Relaxed point defects in Ti5Sn5Ir3Pt2Li3 (I-4m2)

Each is one defect in a periodic cell, named by the atoms that it adds and removes. Nearby atoms may have rearranged, and its site needn't be the most stable one. Unless it was free, the lattice is the bulk crystal's, which may come from another functional.

One interstitial Ti atom (Ir15Li15Pt10Sn25Ti26, charge +1, atomic moments summing to 0.8 μB), relaxed in r2SCAN+rVV10:
91
Lattice="8.7755 4.3877 0 4.3877 -8.7755 0 2.1939 2.1939 -15.6562" pbc="T T T"
Sn 8.779 -4.388 -15.65
Sn 8.767 4.389 -15.649
Ir 6.547 -4.394 -14.103
Li 4.383 -2.194 -14.115
Li 8.75 -2.181 -14.124
Li 13.182 -2.174 -14.125
Ir 6.585 -0.039 -14.111
Ir 10.96 0.041 -14.11
Li 4.363 2.174 -14.126
Li 8.793 2.179 -14.125
Ir 11 4.391 -14.102
Ir 10.966 -4.383 -14.037
Sn 6.58 -6.584 -12.483
Ti 8.708 -4.393 -12.528
Sn 6.577 -2.201 -12.484
Sn 10.97 -2.078 -12.539
Ti 4.372 -0.01 -12.49
Ti 8.77 0.001 -12.483
Ti 13.174 0.01 -12.489
Sn 6.574 2.087 -12.54
Sn 10.964 2.199 -12.479
Ti 8.834 4.385 -12.527
Pt 4.384 -2.194 -10.954
Pt 8.781 -2.211 -10.964
Pt 13.157 -2.213 -10.96
Pt 4.396 2.212 -10.952
Pt 8.755 2.208 -10.953
Ti 10.969 -4.362 -10.939
Ti 6.578 -6.58 -9.417
Sn 4.376 -4.392 -9.425
Sn 8.668 -4.383 -9.363
Ti 6.566 -2.183 -9.421
Ti 10.965 -2.123 -9.382
Sn 4.39 0 -9.427
Sn 8.776 -0.004 -9.426
Ti 6.58 2.122 -9.388
Ti 10.979 2.177 -9.418
Sn 8.88 4.386 -9.362
Ir 10.967 -4.399 -7.874
Ir 6.542 -4.395 -7.808
Li 4.385 -2.194 -7.813
Li 8.752 -2.174 -7.8
Li 13.173 -2.172 -7.8
Ir 2.231 0.007 -7.807
Ir 6.581 -0.037 -7.816
Ir 10.961 0.05 -7.799
Li 4.372 2.169 -7.801
Li 8.793 2.172 -7.801
Sn 6.579 -6.582 -6.209
Ti 4.373 -4.385 -6.217
Ti 8.775 -4.39 -6.222
Sn 6.575 -2.208 -6.211
Sn 10.965 -2.201 -6.245
Ti 4.397 -0.007 -6.218
Ti 8.772 -0.001 -6.219
Sn 6.58 2.193 -6.241
Sn 10.971 2.211 -6.207
Ti 8.769 4.388 -6.222
Pt 4.377 -6.59 -4.707
Pt 4.386 -2.195 -4.69
Pt 8.778 -2.2 -4.708
Pt 4.393 2.198 -4.708
Pt 8.764 2.199 -4.708
Ti 6.58 -6.584 -3.176
Sn 4.391 -4.396 -3.177
Sn 8.774 -4.388 -3.177
Ti 2.188 -2.195 -3.178
Ti 6.581 -2.195 -3.176
Ti 10.966 -2.196 -3.184
Sn 4.385 0.004 -3.177
Sn 8.765 0.001 -3.181
Ti 6.578 2.195 -3.179
Sn 8.772 4.386 -3.172
Li 4.39 -6.587 -1.566
Ir 6.587 -4.395 -1.582
Ir 10.961 -4.395 -1.581
Li 4.388 -2.197 -1.577
Li 8.774 -2.191 -1.574
Ir 2.197 0.009 -1.582
Ir 6.572 0.009 -1.581
Ir 10.964 0 -1.601
Li 4.387 2.195 -1.572
Li 8.765 2.193 -1.566
Ti 4.379 -4.399 -0.02
Ti 8.772 -4.389 -0.014
Sn 2.202 -2.199 -0.028
Sn 6.579 -2.194 -0.024
Sn 10.958 -2.189 -0.026
Ti 4.385 0.004 -0.014
Ti 8.778 0.01 -0.02
Ti 8.773 4.385 -0.017

One interstitial Ti atom (Ir15Li15Pt10Sn25Ti26, charge -1, atomic moments summing to 0.8 μB), relaxed in r2SCAN+rVV10:
91
Lattice="8.7755 4.3877 0 4.3877 -8.7755 0 2.1939 2.1939 -15.6562" pbc="T T T"
Sn 8.772 -4.389 -15.647
Sn 8.775 4.389 -15.648
Ir 6.527 -4.392 -14.131
Ir 10.968 -4.385 -14.068
Li 4.383 -2.193 -14.112
Li 8.748 -2.182 -14.11
Li 13.18 -2.173 -14.117
Ir 6.583 -0.037 -14.113
Ir 10.962 0.038 -14.113
Li 4.365 2.174 -14.118
Li 8.796 2.182 -14.111
Ir 11.02 4.392 -14.129
Sn 6.58 -6.581 -12.497
Ti 8.73 -4.39 -12.507
Sn 6.575 -2.21 -12.486
Sn 10.967 -2.094 -12.524
Ti 4.373 -0.008 -12.489
Ti 8.771 0 -12.48
Ti 13.171 0.008 -12.49
Sn 6.577 2.096 -12.525
Sn 10.969 2.209 -12.485
Ti 8.816 4.389 -12.509
Ti 10.966 -4.388 -10.971
Pt 4.384 -2.194 -10.953
Pt 8.767 -2.197 -10.961
Pt 13.17 -2.194 -10.965
Pt 4.375 2.194 -10.961
Pt 8.778 2.198 -10.962
Ti 6.579 -6.581 -9.424
Sn 4.371 -4.39 -9.421
Sn 8.687 -4.387 -9.377
Ti 6.566 -2.186 -9.42
Ti 10.964 -2.151 -9.397
Sn 4.4 0.001 -9.42
Sn 8.773 0.001 -9.418
Ti 6.581 2.151 -9.394
Ti 10.978 2.185 -9.421
Sn 8.858 4.389 -9.378
Ir 6.551 -4.401 -7.808
Ir 10.967 -4.387 -7.845
Li 4.384 -2.196 -7.816
Li 8.744 -2.179 -7.812
Li 13.178 -2.174 -7.811
Ir 6.582 -0.077 -7.779
Ir 2.219 0.012 -7.81
Ir 10.966 0.073 -7.78
Li 4.366 2.173 -7.812
Li 8.801 2.179 -7.812
Sn 6.578 -6.583 -6.208
Ti 4.363 -4.384 -6.224
Ti 8.783 -4.393 -6.227
Sn 6.576 -2.229 -6.201
Sn 10.962 -2.188 -6.247
Ti 4.404 -0.006 -6.225
Ti 8.774 -0.001 -6.229
Sn 6.581 2.186 -6.247
Sn 10.969 2.228 -6.2
Ti 8.761 4.391 -6.226
Pt 4.376 -6.587 -4.703
Pt 4.386 -2.194 -4.682
Pt 8.779 -2.204 -4.699
Pt 4.393 2.198 -4.703
Pt 8.762 2.205 -4.699
Ti 6.58 -6.584 -3.174
Sn 4.39 -4.396 -3.176
Sn 8.773 -4.392 -3.173
Ti 2.188 -2.192 -3.176
Ti 6.582 -2.197 -3.173
Ti 10.965 -2.198 -3.185
Sn 4.387 0.006 -3.176
Sn 8.764 0.001 -3.185
Ti 6.578 2.195 -3.179
Sn 8.771 4.389 -3.171
Li 4.387 -6.587 -1.558
Ir 6.584 -4.394 -1.583
Ir 10.96 -4.396 -1.587
Li 4.395 -2.195 -1.575
Li 8.766 -2.191 -1.572
Ir 2.197 0.012 -1.589
Ir 6.573 0.007 -1.584
Ir 10.963 0.002 -1.607
Li 4.388 2.192 -1.554
Li 8.769 2.194 -1.562
Ti 4.378 -4.398 -0.016
Ti 8.77 -4.392 -0.003
Sn 2.21 -2.196 -0.034
Sn 6.579 -2.194 -0.018
Sn 10.948 -2.19 -0.033
Ti 4.388 0.003 -0.004
Ti 8.778 0.01 -0.017
Ti 8.772 4.387 -0.015

One interstitial Pt atom (Ir15Li15Pt11Sn25Ti25, charge -2), relaxed in r2SCAN+rVV10:
91
Lattice="8.7755 4.3877 0 4.3877 -8.7755 0 2.1939 2.1939 -15.6562" pbc="T T T"
Ir 10.963 -4.371 -14.161
Ir 6.576 -0.106 -14.192
Ir 6.544 -4.384 -14.122
Li 4.395 -2.196 -14.124
Li 8.757 -2.174 -14.111
Li 13.154 -2.163 -14.109
Ir 10.967 0.022 -14.116
Li 4.376 2.196 -14.111
Li 8.795 2.207 -14.101
Ir 10.997 4.394 -14.116
Sn 6.584 1.941 -12.552
Sn 6.596 -6.561 -12.511
Ti 8.744 -4.354 -12.498
Sn 6.557 -2.196 -12.491
Sn 10.968 -2.128 -12.469
Ti 4.344 -0.017 -12.488
Ti 8.796 -0.007 -12.48
Ti 13.18 0.015 -12.479
Sn 10.975 2.201 -12.501
Ti 8.812 4.431 -12.49
Pt 10.974 -4.623 -11.239
Pt 4.373 -2.188 -10.95
Pt 8.701 -2.128 -10.939
Pt 13.239 -2.117 -10.946
Pt 4.33 2.146 -10.945
Pt 8.849 2.157 -10.944
Ti 6.588 -6.567 -9.418
Sn 4.37 -4.369 -9.396
Sn 8.764 -4.376 -9.4
Ti 10.964 -2.257 -9.434
Ti 6.566 -2.189 -9.412
Sn 4.403 0.003 -9.404
Sn 8.766 0.017 -9.39
Ti 10.971 2.21 -9.41
Ti 6.583 2.26 -9.367
Sn 8.786 4.407 -9.4
Ir 6.569 -4.384 -7.796
Li 4.385 -2.183 -7.81
Li 8.768 -2.192 -7.822
Li 13.163 -2.183 -7.825
Ir 2.209 0.006 -7.797
Ir 6.578 -0.028 -7.786
Ir 10.963 0.033 -7.793
Li 4.372 2.202 -7.805
Li 8.786 2.215 -7.804
Ir 10.965 -4.383 -7.711
Sn 6.575 -6.578 -6.216
Ti 4.382 -4.381 -6.224
Ti 8.778 -4.385 -6.205
Sn 6.579 -2.202 -6.209
Sn 10.963 -2.159 -6.214
Ti 4.385 0.001 -6.221
Ti 8.772 0.005 -6.226
Sn 6.577 2.169 -6.202
Sn 10.968 2.208 -6.212
Ti 8.765 4.397 -6.207
Pt 4.383 -6.575 -4.69
Pt 4.384 -2.189 -4.688
Pt 8.77 -2.192 -4.687
Pt 4.378 2.195 -4.687
Pt 8.776 2.203 -4.689
Ti 6.58 -6.579 -3.172
Sn 4.387 -4.386 -3.173
Sn 8.777 -4.387 -3.169
Ti 2.19 -2.192 -3.177
Ti 6.577 -2.195 -3.174
Ti 10.966 -2.191 -3.179
Sn 4.384 0.002 -3.169
Sn 8.761 0.005 -3.18
Ti 6.576 2.198 -3.173
Sn 8.772 4.393 -3.171
Li 4.384 -6.59 -1.568
Ir 6.586 -4.395 -1.595
Ir 10.968 -4.394 -1.588
Li 4.389 -2.198 -1.558
Li 8.774 -2.196 -1.573
Ir 2.19 0.008 -1.591
Ir 6.575 0.007 -1.587
Ir 10.955 -0.005 -1.609
Li 8.764 2.195 -1.57
Li 4.385 2.194 -1.548
Sn 6.566 -6.582 -0.005
Ti 4.38 -4.407 -0.03
Ti 8.77 -4.395 0
Ti 13.158 -4.386 -0.013
Sn 2.185 -2.197 -0.039
Sn 6.593 -2.194 -0.025
Sn 10.955 -2.193 -0.027
Ti 4.388 -0.002 -0.012
Ti 8.777 0.002 -0.015
Sn 6.589 2.197 0.001

One interstitial Pt atom (Ir15Li15Pt11Sn25Ti25, charge -1, atomic moments summing to 0.9 μB), relaxed in r2SCAN+rVV10:
91
Lattice="8.7755 4.3877 0 4.3877 -8.7755 0 2.1939 2.1939 -15.6562" pbc="T T T"
Sn 8.766 -4.388 -15.651
Ti 10.965 -2.203 -15.649
Sn 8.779 4.39 -15.647
Ir 6.578 -0.103 -14.186
Ir 6.547 -4.385 -14.112
Ir 10.966 -4.384 -14.114
Li 4.394 -2.195 -14.124
Li 8.756 -2.173 -14.11
Li 13.158 -2.163 -14.105
Ir 10.967 0.022 -14.112
Li 4.375 2.192 -14.108
Li 8.795 2.203 -14.101
Ir 10.996 4.396 -14.106
Sn 6.593 -6.562 -12.501
Ti 8.718 -4.355 -12.498
Sn 6.56 -2.194 -12.487
Sn 10.968 -2.125 -12.465
Ti 4.349 -0.019 -12.489
Ti 8.796 -0.008 -12.485
Ti 13.174 0.017 -12.481
Sn 6.583 1.94 -12.544
Sn 10.973 2.198 -12.498
Ti 8.834 4.427 -12.494
Pt 10.972 -4.626 -11.231
Pt 4.373 -2.187 -10.952
Pt 8.715 -2.133 -10.936
Pt 13.223 -2.122 -10.943
Pt 4.341 2.156 -10.941
Pt 8.832 2.167 -10.944
Ti 6.586 -6.563 -9.416
Sn 4.375 -4.364 -9.398
Sn 8.752 -4.373 -9.407
Ti 6.565 -2.187 -9.411
Ti 10.964 -2.195 -9.414
Sn 4.394 0 -9.407
Sn 8.766 0.019 -9.394
Ti 6.583 2.199 -9.356
Ti 10.972 2.211 -9.41
Sn 8.799 4.409 -9.409
Ir 6.569 -4.385 -7.8
Ir 10.968 -4.38 -7.776
Li 4.384 -2.182 -7.806
Li 8.763 -2.187 -7.821
Li 13.168 -2.179 -7.823
Ir 2.206 0.006 -7.803
Ir 6.577 -0.023 -7.792
Ir 10.962 0.031 -7.804
Li 4.367 2.198 -7.807
Li 8.792 2.214 -7.805
Sn 6.575 -6.578 -6.216
Ti 4.381 -4.381 -6.222
Ti 8.775 -4.385 -6.218
Sn 6.578 -2.2 -6.21
Sn 10.964 -2.171 -6.227
Ti 4.382 0.002 -6.22
Ti 8.773 0.005 -6.224
Sn 6.577 2.186 -6.215
Sn 10.967 2.207 -6.212
Ti 8.77 4.397 -6.217
Pt 4.381 -6.578 -4.698
Pt 4.385 -2.19 -4.689
Pt 8.773 -2.194 -4.696
Pt 4.383 2.197 -4.696
Pt 8.769 2.203 -4.697
Ti 6.581 -6.581 -3.172
Sn 4.389 -4.388 -3.173
Sn 8.778 -4.388 -3.171
Ti 2.189 -2.192 -3.178
Ti 6.579 -2.196 -3.174
Ti 10.966 -2.194 -3.181
Sn 4.384 0.004 -3.17
Sn 8.761 0.004 -3.181
Ti 6.575 2.198 -3.173
Sn 8.771 4.392 -3.172
Li 4.387 -6.589 -1.567
Ir 6.59 -4.398 -1.591
Ir 10.966 -4.397 -1.582
Li 4.389 -2.198 -1.56
Li 8.777 -2.199 -1.573
Ir 2.191 0.011 -1.587
Ir 6.575 0.01 -1.583
Ir 10.956 -0.004 -1.609
Li 8.762 2.195 -1.569
Li 4.385 2.195 -1.548
Ti 4.38 -4.405 -0.029
Ti 13.158 -4.386 -0.012
Sn 2.185 -2.196 -0.037
Sn 6.594 -2.195 -0.026
Sn 10.957 -2.192 -0.026
Ti 4.388 -0.004 -0.008
Ti 8.777 0.002 -0.016

One interstitial Sn atom (Ir15Li15Pt10Sn26Ti25, charge +2, atomic moments summing to 1.7 μB), loosely relaxed in r2SCAN+rVV10:
91
Lattice="8.7755 4.3877 0 4.3877 -8.7755 0 2.1939 2.1939 -15.6562" pbc="T T T"
Ir 6.566 -4.396 -14.089
Li 4.383 -2.194 -14.13
Li 8.747 -2.188 -14.131
Li 13.181 -2.18 -14.132
Ir 6.583 -0.07 -14.141
Ir 10.961 0.071 -14.142
Li 4.364 2.179 -14.133
Li 8.799 2.187 -14.132
Ir 10.98 4.395 -14.089
Ir 10.966 -4.387 -14.049
Sn 10.975 -2.034 -12.574
Sn 6.57 2.036 -12.573
Sn 6.579 -6.582 -12.497
Ti 8.701 -4.392 -12.537
Sn 6.567 -2.2 -12.494
Ti 4.361 -0.018 -12.49
Ti 8.772 0 -12.501
Ti 13.183 0.017 -12.49
Sn 10.976 2.199 -12.493
Ti 8.843 4.39 -12.538
Pt 4.384 -2.194 -10.963
Pt 8.761 -2.196 -10.981
Pt 13.177 -2.192 -10.967
Pt 4.368 2.191 -10.966
Pt 8.782 2.194 -10.979
Sn 10.967 -4.383 -10.823
Ti 6.579 -6.582 -9.407
Sn 4.386 -4.38 -9.422
Ti 6.552 -2.157 -9.416
Ti 10.965 -2.059 -9.387
Sn 4.384 -0.009 -9.421
Sn 8.773 -0.001 -9.43
Ti 6.581 2.061 -9.39
Ti 10.992 2.155 -9.415
Sn 8.554 -4.381 -9.333
Sn 8.992 4.379 -9.332
Ir 10.966 -4.388 -7.909
Ir 6.488 -4.391 -7.756
Li 4.384 -2.195 -7.783
Li 8.755 -2.172 -7.795
Li 13.166 -2.165 -7.792
Ir 2.281 0.004 -7.757
Ir 6.588 -0.036 -7.812
Ir 10.958 0.037 -7.81
Li 4.381 2.164 -7.793
Li 8.789 2.172 -7.796
Sn 6.579 -6.582 -6.189
Ti 4.364 -4.385 -6.197
Ti 8.771 -4.388 -6.212
Sn 6.573 -2.194 -6.194
Sn 10.964 -2.207 -6.247
Ti 4.404 -0.005 -6.199
Ti 8.773 0.001 -6.214
Sn 6.581 2.206 -6.249
Sn 10.972 2.195 -6.194
Ti 8.774 4.387 -6.21
Pt 4.371 -6.597 -4.703
Pt 4.385 -2.195 -4.675
Pt 8.782 -2.2 -4.709
Pt 4.4 2.206 -4.704
Pt 8.761 2.202 -4.709
Ti 6.581 -6.585 -3.175
Sn 4.392 -4.399 -3.173
Sn 8.777 -4.383 -3.176
Ti 2.185 -2.2 -3.175
Ti 6.582 -2.192 -3.174
Ti 10.966 -2.194 -3.186
Sn 4.382 0.007 -3.175
Sn 8.764 0.001 -3.184
Ti 6.579 2.196 -3.183
Sn 8.773 4.384 -3.169
Li 4.391 -6.59 -1.578
Ir 6.592 -4.4 -1.585
Ir 10.962 -4.392 -1.578
Li 4.379 -2.199 -1.582
Li 8.783 -2.186 -1.575
Ir 2.195 0.007 -1.577
Ir 6.57 0.013 -1.585
Ir 10.963 0 -1.603
Li 4.388 2.197 -1.582
Li 8.761 2.192 -1.577
Sn 6.581 -6.583 -0.003
Ti 4.38 -4.4 -0.032
Ti 8.774 -4.385 -0.026
Sn 2.186 -2.2 -0.029
Sn 6.578 -2.194 -0.04
Sn 10.973 -2.189 -0.028
Ti 4.385 -0.002 -0.027
Ti 8.776 0.01 -0.033
Sn 6.576 2.195 -0.004
Ti 8.773 4.386 -0.024

One interstitial Sn atom (Ir15Li15Pt10Sn26Ti25, charge -2), loosely relaxed in r2SCAN+rVV10:
91
Lattice="8.7755 4.3877 0 4.3877 -8.7755 0 2.1939 2.1939 -15.6562" pbc="T T T"
Ti 6.582 -2.152 -15.607
Ti 11.018 -2.075 -15.585
Sn 4.404 -0.075 -15.635
Sn 13.155 -0.033 -15.591
Sn 8.861 -3.43 -14.669
Ir 6.591 0.049 -14.052
Li 8.756 2.218 -14.109
Li 4.374 2.478 -14.109
Ir 10.999 4.378 -14.074
Li 4.385 -2.217 -14.043
Li 13.21 -2.224 -14.028
Ir 10.934 0.068 -14.036
Ir 6.429 -4.39 -13.91
Ir 6.817 4.374 -13.946
Li 8.755 -1.43 -13.69
Sn 6.612 -6.603 -12.462
Ti 4.396 0.048 -12.478
Sn 6.569 2.221 -12.453
Sn 10.995 -2.159 -12.429
Sn 6.568 -2.138 -12.425
Ti 13.159 0.006 -12.442
Sn 10.98 2.242 -12.447
Ti 8.826 4.39 -12.442
Ti 8.787 0.182 -12.291
Ti 8.755 -4.328 -12.22
Pt 4.385 -2.167 -10.923
Pt 13.189 -2.172 -10.919
Pt 8.78 -2.11 -10.875
Pt 4.394 2.201 -10.885
Pt 8.782 2.247 -10.871
Ti 6.585 -6.581 -9.416
Sn 4.394 -4.369 -9.421
Sn 8.777 -4.363 -9.361
Ti 6.578 -2.174 -9.407
Ti 10.985 -2.164 -9.412
Sn 4.395 -0.001 -9.413
Ti 6.586 2.216 -9.404
Ti 10.98 2.214 -9.4
Sn 8.781 4.43 -9.393
Sn 8.78 0.042 -9.35
Ir 6.576 -4.393 -7.843
Ir 10.972 -4.385 -7.833
Li 4.403 -2.213 -7.821
Li 8.782 -2.186 -7.836
Li 13.149 -2.186 -7.827
Ir 2.206 -0.022 -7.842
Ir 6.577 -0.011 -7.834
Ir 10.987 -0.01 -7.834
Li 4.391 2.168 -7.835
Li 8.781 2.218 -7.822
Sn 6.58 -6.598 -6.305
Ti 4.384 -4.421 -6.259
Sn 6.609 -2.207 -6.265
Sn 10.949 -2.203 -6.26
Ti 4.406 -0.038 -6.253
Ti 8.781 -0.03 -6.25
Sn 6.573 2.186 -6.279
Sn 10.976 2.189 -6.268
Ti 8.76 4.356 -6.253
Ti 8.776 -4.404 -6.248
Pt 4.358 -6.627 -4.789
Pt 4.441 -2.284 -4.795
Pt 8.732 2.108 -4.8
Pt 4.407 2.169 -4.789
Pt 8.773 -2.236 -4.737
Ti 6.574 -6.703 -3.423
Ti 2.202 -2.526 -3.369
Sn 4.459 -0.055 -3.267
Sn 8.722 4.311 -3.257
Sn 4.439 -4.466 -3.203
Sn 8.754 -4.436 -3.203
Ti 6.587 -2.266 -3.205
Ti 10.941 -2.237 -3.23
Sn 8.735 -0.06 -3.197
Ti 6.566 2.173 -3.218
Ir 2.224 -0.669 -2.035
Li 4.133 -6.526 -1.633
Ir 10.945 -4.387 -1.609
Ir 6.592 -4.303 -1.63
Li 4.346 -2.249 -1.644
Li 8.796 -2.212 -1.586
Ir 10.963 -0.143 -1.602
Ir 6.584 0.018 -1.604
Li 8.841 2.11 -1.644
Li 8.812 -6.456 -1.512
Sn 6.401 -7.242 -0.896
Sn 6.569 -2.142 -0.054
Ti 4.374 -0.02 -0.084
Ti 8.726 4.298 -0.095
Ti 8.79 -0.013 -0.002
Sn 6.617 2.193 -0.018

One interstitial Sn atom (Ir15Li15Pt10Sn26Ti25, charge +1, atomic moments summing to 0.9 μB), loosely relaxed in r2SCAN+rVV10:
91
Lattice="8.7755 4.3877 0 4.3877 -8.7755 0 2.1939 2.1939 -15.6562" pbc="T T T"
Ir 6.569 -4.397 -14.094
Ir 10.966 -4.387 -14.112
Li 4.383 -2.195 -14.128
Li 8.748 -2.191 -14.132
Li 13.181 -2.185 -14.129
Ir 6.581 -0.067 -14.144
Ir 10.963 0.068 -14.145
Li 4.366 2.183 -14.131
Li 8.797 2.192 -14.132
Ir 10.976 4.397 -14.094
Sn 10.972 -2.051 -12.582
Sn 6.574 2.053 -12.582
Sn 6.579 -6.582 -12.494
Ti 8.747 -4.391 -12.531
Sn 6.57 -2.204 -12.497
Ti 4.36 -0.017 -12.493
Ti 8.772 -0.001 -12.501
Ti 13.184 0.015 -12.492
Sn 10.974 2.203 -12.496
Ti 8.797 4.389 -12.529
Pt 4.385 -2.194 -10.964
Pt 8.749 -2.177 -10.979
Pt 13.184 -2.174 -10.964
Pt 4.363 2.172 -10.966
Pt 8.797 2.174 -10.977
Sn 10.967 -4.383 -10.787
Ti 6.579 -6.583 -9.409
Sn 4.387 -4.377 -9.419
Ti 6.553 -2.157 -9.418
Ti 10.964 -2.064 -9.398
Sn 4.384 -0.011 -9.418
Sn 8.773 -0.001 -9.424
Ti 6.582 2.068 -9.4
Ti 10.992 2.154 -9.418
Sn 8.555 -4.381 -9.327
Sn 8.991 4.379 -9.327
Ir 10.967 -4.389 -7.865
Li 4.385 -2.194 -7.783
Li 8.759 -2.177 -7.797
Li 13.163 -2.166 -7.793
Ir 6.588 -0.035 -7.809
Ir 10.959 0.035 -7.807
Li 4.384 2.165 -7.792
Li 8.784 2.176 -7.797
Ir 6.488 -4.391 -7.749
Ir 2.282 0.004 -7.75
Sn 6.579 -6.582 -6.188
Ti 4.359 -4.385 -6.196
Ti 8.772 -4.389 -6.206
Sn 6.573 -2.195 -6.194
Sn 10.963 -2.204 -6.242
Ti 4.41 -0.005 -6.197
Ti 8.773 0.001 -6.215
Sn 6.581 2.202 -6.243
Sn 10.972 2.196 -6.194
Ti 8.772 4.387 -6.206
Pt 4.371 -6.594 -4.7
Pt 4.385 -2.195 -4.673
Pt 8.78 -2.197 -4.706
Pt 4.398 2.204 -4.7
Pt 8.763 2.2 -4.707
Ti 6.58 -6.585 -3.174
Sn 4.39 -4.399 -3.173
Sn 8.776 -4.383 -3.176
Ti 2.186 -2.2 -3.174
Ti 6.582 -2.192 -3.173
Ti 10.966 -2.193 -3.184
Sn 4.382 0.006 -3.174
Sn 8.767 0.002 -3.184
Ti 6.58 2.196 -3.182
Sn 8.773 4.384 -3.172
Li 4.387 -6.593 -1.577
Ir 6.588 -4.396 -1.592
Ir 10.965 -4.387 -1.587
Li 4.379 -2.203 -1.579
Li 8.782 -2.182 -1.572
Ir 2.192 0.002 -1.586
Ir 6.574 0.009 -1.593
Ir 10.962 -0.001 -1.603
Li 4.388 2.197 -1.576
Li 8.764 2.195 -1.577
Sn 6.574 -6.584 -0.014
Ti 4.38 -4.403 -0.032
Ti 8.773 -4.384 -0.035
Sn 2.186 -2.2 -0.027
Sn 6.578 -2.194 -0.037
Sn 10.972 -2.189 -0.026
Ti 4.385 -0.003 -0.036
Ti 8.775 0.014 -0.032
Sn 6.582 2.197 -0.015
Ti 8.773 4.386 -0.021

One interstitial Sn atom (Ir15Li15Pt10Sn26Ti25, charge -1, atomic moments summing to 0.9 μB), loosely relaxed in r2SCAN+rVV10:
91
Lattice="8.7755 4.3877 0 4.3877 -8.7755 0 2.1939 2.1939 -15.6562" pbc="T T T"
Ti 6.538 -2.178 -15.603
Ti 11.06 -2.091 -15.581
Sn 4.398 -0.067 -15.642
Sn 13.153 -0.03 -15.594
Sn 8.878 -3.438 -14.687
Ir 6.586 0.06 -14.062
Li 8.762 2.215 -14.103
Li 4.375 2.431 -14.103
Ir 11 4.388 -14.076
Ir 11.217 -4.38 -13.955
Li 4.368 -2.205 -14.034
Li 13.221 -2.22 -14.015
Ir 10.935 0.068 -14.045
Ir 6.435 -4.36 -13.919
Li 8.751 -1.443 -13.694
Sn 6.612 -6.585 -12.465
Ti 4.392 0.054 -12.475
Sn 6.573 2.235 -12.455
Sn 6.564 -2.12 -12.422
Sn 10.997 -2.148 -12.424
Ti 13.159 0.016 -12.439
Sn 10.976 2.243 -12.448
Ti 8.833 4.396 -12.436
Ti 8.781 0.182 -12.295
Ti 8.753 -4.317 -12.228
Pt 4.382 -2.165 -10.925
Pt 13.192 -2.167 -10.921
Pt 8.78 -2.113 -10.88
Pt 4.395 2.212 -10.893
Pt 8.781 2.245 -10.875
Ti 6.585 -6.577 -9.419
Sn 4.394 -4.365 -9.421
Sn 8.779 -4.36 -9.363
Ti 6.577 -2.17 -9.407
Ti 10.986 -2.162 -9.41
Sn 4.394 0.006 -9.416
Sn 8.78 0.042 -9.351
Ti 6.587 2.217 -9.405
Ti 10.979 2.216 -9.402
Sn 8.78 4.431 -9.395
Ir 6.578 -4.387 -7.844
Ir 10.972 -4.381 -7.834
Li 4.403 -2.209 -7.825
Li 8.782 -2.185 -7.836
Li 13.147 -2.183 -7.83
Ir 2.206 -0.021 -7.841
Ir 6.575 -0.01 -7.833
Ir 10.987 -0.01 -7.834
Li 4.393 2.171 -7.838
Li 8.783 2.216 -7.822
Sn 6.58 -6.595 -6.315
Ti 4.385 -4.419 -6.26
Sn 6.61 -2.206 -6.264
Sn 10.947 -2.202 -6.256
Ti 4.406 -0.038 -6.255
Sn 6.574 2.189 -6.281
Sn 10.979 2.189 -6.267
Ti 8.762 4.358 -6.256
Ti 8.776 -4.403 -6.248
Ti 8.783 -0.031 -6.249
Pt 4.363 -6.62 -4.785
Pt 4.447 -2.288 -4.787
Pt 8.734 2.106 -4.799
Pt 4.404 2.173 -4.786
Pt 8.766 -2.242 -4.725
Ti 6.582 -6.724 -3.445
Ti 2.204 -2.517 -3.367
Sn 4.466 -0.06 -3.269
Sn 8.709 4.309 -3.265
Sn 4.447 -4.463 -3.193
Sn 8.74 -4.438 -3.187
Ti 6.586 -2.277 -3.194
Ti 10.938 -2.233 -3.236
Sn 8.738 -0.061 -3.196
Ti 6.565 2.17 -3.226
Ir 2.221 -0.646 -2.04
Li 8.841 2.119 -1.655
Li 4.128 -6.541 -1.647
Ir 6.584 -4.407 -1.552
Ir 10.942 -4.388 -1.606
Li 4.341 -2.249 -1.636
Li 8.801 -2.214 -1.582
Ir 10.971 -0.138 -1.6
Ir 6.583 0.001 -1.605
Li 4.422 2.307 -1.51
Sn 6.389 -7.242 -0.888
Sn 6.568 -2.157 -0.058
Ti 4.389 -0.019 -0.078
Ti 8.713 4.302 -0.096
Ti 8.788 -0.011 -0.004
Sn 6.627 2.185 -0.028
